V9MoW (Cm)

V9MoW was built from V9Mo2 (C2/m; itself a constructed crystal) by replacing 50% of the Mo by W in an ordered pattern.

How was it computed?
The geometry is from r2SCAN (VASP, 500 eV cutoff) under symmetry constraints. Values from the machine-learned potential PET-OMat-S follow a separate relaxation.

Computing times, on virtual CPUs of a shared Intel Xeon server
Method | k-points | One run
r2SCAN (VASP) | 8×8×5 | 3.3 min on 12 CPUs
PET-OMat-S | n/a | under 1 s on 1 CPU
One run is the wall time to compute the 11-atom cell from scratch, at fixed geometry with those k-points, plus any analysis of its bands, orbitals and charges, which differs between methods.

The density of states is a broadened average over interpolated bands, and can be 20% or more from the value at the Fermi level itself.

Where are the atoms?
Monoclinic, Cm (No. 8), with a = 12.487 Å, b = 4.288 Å, c = 6.526 Å, β = 120.1°
V 2a (0.9984, 0, 0.997), 2a (0.9110, 0, 0.546), 2a (0.0877, 0, 0.451), 2a (0.8207, 0, 0.088), 2a (0.1809, 0, 0.915), 2a (0.6352, 0, 0.180), 2a (0.3650, 0, 0.818), 2a (0.5475, 0, 0.734), 2a (0.4542, 0, 0.271)
W 2a (0.7259, 0, 0.640)
Mo 2a (0.2734, 0, 0.360)

What does the calculation predict?
Formation energy (eV/atom): r2SCAN gives −0.045, PET-OMat-S gives −0.037
Volume per atom (Å³): r2SCAN gives 13.74, PET-OMat-S gives 13.88
Bulk modulus (GPa): PET-OMat-S gives 184
Density of states within 0.4 eV of E_F (states/eV per atom): r2SCAN gives 1.32

It has no band gap in r2SCAN, and the states at the Fermi level are mainly V d.

What is known of its stability?
At 0 K, PET-OMat-S finds no imaginary vibration at the zone centre.